Relaxed crystal structures

RbFeO2 (Pna21), relaxed in r2SCAN+U:
{"group": "Pna2_1", "cell": {"a": 11.652, "b": 5.729, "c": 8.214}, "sites": [["Rb", "4a", 0.1201, 0.3051, 0.625], ["Rb", "4a", 0.3681, 0.3113, 0.3766], ["Fe", "4a", 0.1373, 0.3043, 0.1255], ["Fe", "4a", 0.386, 0.2991, 0.8736], ["O", "4a", 0.2812, 0.2347, 0.039], ["O", "4a", 0.5309, 0.2258, 0.9571], ["O", "4a", 0.1426, 0.6161, 0.1907], ["O", "4a", 0.1127, 0.1123, 0.3071]]}

CsFeO2 (Pca21), relaxed in r2SCAN+U:
{"group": "Pca2_1", "cell": {"a": 5.959, "b": 8.402, "c": 11.893}, "sites": [["Cs", "4a", 0.2938, 0.3753, 0.005], ["Cs", "4a", 0.2616, 0.127, 0.2538], ["Fe", "4a", 0.2802, 0.8757, 0.0053], ["Fe", "4a", 0.2699, 0.6257, 0.2543], ["O", "4a", 0.2381, 0.7882, 0.1483], ["O", "4a", 0.2525, 0.7146, 0.3981], ["O", "4a", 0.5666, 0.9629, -0.0115], ["O", "4a", 0.5501, 0.5298, 0.2348]]}

CsFeO2 (Pca21), relaxed in HSE06:
{"group": "Pca2_1", "cell": {"a": 5.957, "b": 8.355, "c": 12.007}, "sites": [["Cs", "4a", 0.3078, 0.3755, 0.005], ["Cs", "4a", 0.2891, 0.1268, 0.2547], ["Fe", "4a", 0.2886, 0.8767, 0.006], ["Fe", "4a", 0.2819, 0.6248, 0.2549], ["O", "4a", 0.2402, 0.7715, 0.1404], ["O", "4a", 0.251, 0.7312, 0.3902], ["O", "4a", 0.5798, 0.9573, -0.0023], ["O", "4a", 0.5689, 0.5377, 0.2443]]}
